Relaxed structures: Rb2K2ZnP2

A uniaxial stress strained Rb2K2ZnP2 along [1-100]. Positive strain is tensile. Indices refer to the conventional cell of the ordered crystal (R-3m). The atoms and the rest of the lattice relaxed, so that the only stress is the imposed one.

Rb2K2ZnP2 (R-3m), relaxed in HSE06 (VASP):
{"group": "R-3m", "cell": {"a": 5.846, "c": 26.081}, "sites": [["K", "6c", 0, 0, 0.2081], ["P", "6c", 0, 0, 0.085], ["Rb", "6c", 0, 0, 0.3859], ["Zn", "3a", 0, 0, 0]]}

Rb2K2ZnP2 (R-3m), relaxed in LDA (SIESTA):
{"group": "R-3m", "cell": {"a": 5.628, "c": 25.424}, "sites": [["K", "6c", 0, 0, 0.2085], ["P", "6c", 0, 0, 0.0864], ["Rb", "6c", 0, 0, 0.3837], ["Zn", "3a", 0, 0, 0]]}

Rb2K2ZnP2 (R-3m), +1.2% uniaxial strain along [1-100], relaxed in HSE06 (VASP):
{"group": "C2/m", "cell": {"a": 10.247, "b": 5.819, "c": 9.344, "beta": 111.63}, "sites": [["K", "4i", 0.2083, 0, 0.6245], ["P", "4i", 0.086, 0, 0.2552], ["Rb", "4i", 0.114, 0.5, 0.8414], ["Zn", "2a", 0, 0, 0]]}

Rb2K2ZnP2 (R-3m), +1.2% uniaxial strain along [1-100], relaxed in PBEsol (VASP):
{"group": "C2/m", "cell": {"a": 10.083, "b": 5.727, "c": 9.23, "beta": 111.55}, "sites": [["K", "4i", 0.2084, 0, 0.6256], ["P", "4i", 0.0863, 0, 0.2563], ["Rb", "4i", 0.1161, 0.5, 0.8474], ["Zn", "2a", 0, 0, 0]]}

Rb2K2ZnP2 (R-3m), +1.2% uniaxial strain along [1-100], relaxed in r2SCAN (VASP):
{"group": "C2/m", "cell": {"a": 10.204, "b": 5.795, "c": 9.292, "beta": 111.62}, "sites": [["K", "4i", 0.2083, 0, 0.6253], ["P", "4i", 0.0857, 0, 0.2544], ["Rb", "4i", 0.1169, 0.5, 0.8495], ["Zn", "2a", 0, 0, 0]]}

Rb2K2ZnP2 (R-3m), +1.2% uniaxial strain along [1-100], relaxed in LDA (SIESTA):
{"group": "C2/m", "cell": {"a": 9.865, "b": 5.601, "c": 9.09, "beta": 111.41}, "sites": [["K", "4i", 0.2083, 0, 0.6259], ["P", "4i", 0.087, 0, 0.2596], ["Rb", "4i", 0.1167, 0.5, 0.8478], ["Zn", "2a", 0, 0, 0]]}

Rb2K2ZnP2 (R-3m), +2.4% uniaxial strain along [1-100], relaxed in HSE06 (VASP):
{"group": "C2/m", "cell": {"a": 10.368, "b": 5.793, "c": 9.365, "beta": 112.07}, "sites": [["K", "4i", 0.2087, 0, 0.6246], ["P", "4i", 0.0873, 0, 0.2554], ["Rb", "4i", 0.1136, 0.5, 0.8403], ["Zn", "2a", 0, 0, 0]]}

Rb2K2ZnP2 (R-3m), +2.4% uniaxial strain along [1-100], relaxed in PBEsol (VASP):
{"group": "C2/m", "cell": {"a": 10.203, "b": 5.702, "c": 9.249, "beta": 111.97}, "sites": [["K", "4i", 0.2086, 0, 0.6258], ["P", "4i", 0.0873, 0, 0.2566], ["Rb", "4i", 0.1159, 0.5, 0.8463], ["Zn", "2a", 0, 0, 0]]}

Rb2K2ZnP2 (R-3m), +2.4% uniaxial strain along [1-100], relaxed in r2SCAN (VASP):
{"group": "C2/m", "cell": {"a": 10.325, "b": 5.769, "c": 9.306, "beta": 111.97}, "sites": [["K", "4i", 0.2084, 0, 0.6255], ["P", "4i", 0.087, 0, 0.2547], ["Rb", "4i", 0.1165, 0.5, 0.8484], ["Zn", "2a", 0, 0, 0]]}

Rb2K2ZnP2 (R-3m), +2.4% uniaxial strain along [1-100], relaxed in LDA (SIESTA):
{"group": "C2/m", "cell": {"a": 9.982, "b": 5.575, "c": 9.095, "beta": 111.68}, "sites": [["K", "4i", 0.2079, 0, 0.6263], ["P", "4i", 0.0882, 0, 0.2599], ["Rb", "4i", 0.116, 0.5, 0.8462], ["Zn", "2a", 0, 0, 0]]}

Rb2K2ZnP2 (R-3m), +3.6% uniaxial strain along [1-100], relaxed in HSE06 (VASP):
{"group": "C2/m", "cell": {"a": 10.49, "b": 5.767, "c": 9.389, "beta": 112.51}, "sites": [["K", "4i", 0.2093, 0, 0.6246], ["P", "4i", 0.0888, 0, 0.2555], ["Rb", "4i", 0.113, 0.5, 0.8393], ["Zn", "2a", 0, 0, 0]]}

Rb2K2ZnP2 (R-3m), +3.6% uniaxial strain along [1-100], relaxed in PBEsol (VASP):
{"group": "C2/m", "cell": {"a": 10.322, "b": 5.677, "c": 9.27, "beta": 112.39}, "sites": [["K", "4i", 0.2089, 0, 0.6258], ["P", "4i", 0.0886, 0, 0.2567], ["Rb", "4i", 0.1153, 0.5, 0.8453], ["Zn", "2a", 0, 0, 0]]}

Rb2K2ZnP2 (R-3m), +3.6% uniaxial strain along [1-100], relaxed in r2SCAN (VASP):
{"group": "C2/m", "cell": {"a": 10.446, "b": 5.744, "c": 9.322, "beta": 112.32}, "sites": [["K", "4i", 0.2086, 0, 0.6256], ["P", "4i", 0.0884, 0, 0.2548], ["Rb", "4i", 0.116, 0.5, 0.8474], ["Zn", "2a", 0, 0, 0]]}

Rb2K2ZnP2 (R-3m), +3.6% uniaxial strain along [1-100], relaxed in LDA (SIESTA):
{"group": "C2/m", "cell": {"a": 10.099, "b": 5.55, "c": 9.112, "beta": 112.09}, "sites": [["K", "4i", 0.2079, 0, 0.6265], ["P", "4i", 0.0891, 0, 0.2601], ["Rb", "4i", 0.116, 0.5, 0.8451], ["Zn", "2a", 0, 0, 0]]}

Rb2K2ZnP2 (R-3m), +3.6% uniaxial strain along [1-100], other dimensions held, relaxed in HSE06 (VASP):
{"group": "C2/m", "cell": {"a": 10.49, "b": 5.846, "c": 9.37, "beta": 111.91}, "sites": [["K", "4i", 0.2087, 0, 0.6243], ["P", "4i", 0.0888, 0, 0.2552], ["Rb", "4i", 0.1116, 0.5, 0.8381], ["Zn", "2a", 0, 0, 0]]}

Rb2K2ZnP2 (R-3m), +3.6% uniaxial strain along [1-100], other dimensions held, relaxed in PBEsol (VASP):
{"group": "C2/m", "cell": {"a": 10.322, "b": 5.752, "c": 9.258, "beta": 111.82}, "sites": [["K", "4i", 0.2086, 0, 0.6256], ["P", "4i", 0.0888, 0, 0.2563], ["Rb", "4i", 0.114, 0.5, 0.8444], ["Zn", "2a", 0, 0, 0]]}

Rb2K2ZnP2 (R-3m), +3.6% uniaxial strain along [1-100], other dimensions held, relaxed in r2SCAN (VASP):
{"group": "C2/m", "cell": {"a": 10.446, "b": 5.822, "c": 9.322, "beta": 111.93}, "sites": [["K", "4i", 0.2083, 0, 0.6254], ["P", "4i", 0.0881, 0, 0.2544], ["Rb", "4i", 0.1149, 0.5, 0.8468], ["Zn", "2a", 0, 0, 0]]}

Rb2K2ZnP2 (R-3m), +3.6% uniaxial strain along [1-100], other dimensions held, relaxed in LDA (SIESTA):
{"group": "C2/m", "cell": {"a": 10.099, "b": 5.628, "c": 9.118, "beta": 111.67}, "sites": [["K", "4i", 0.2082, 0, 0.6262], ["P", "4i", 0.089, 0, 0.2596], ["Rb", "4i", 0.1146, 0.5, 0.8441], ["Zn", "2a", 0, 0, 0]]}
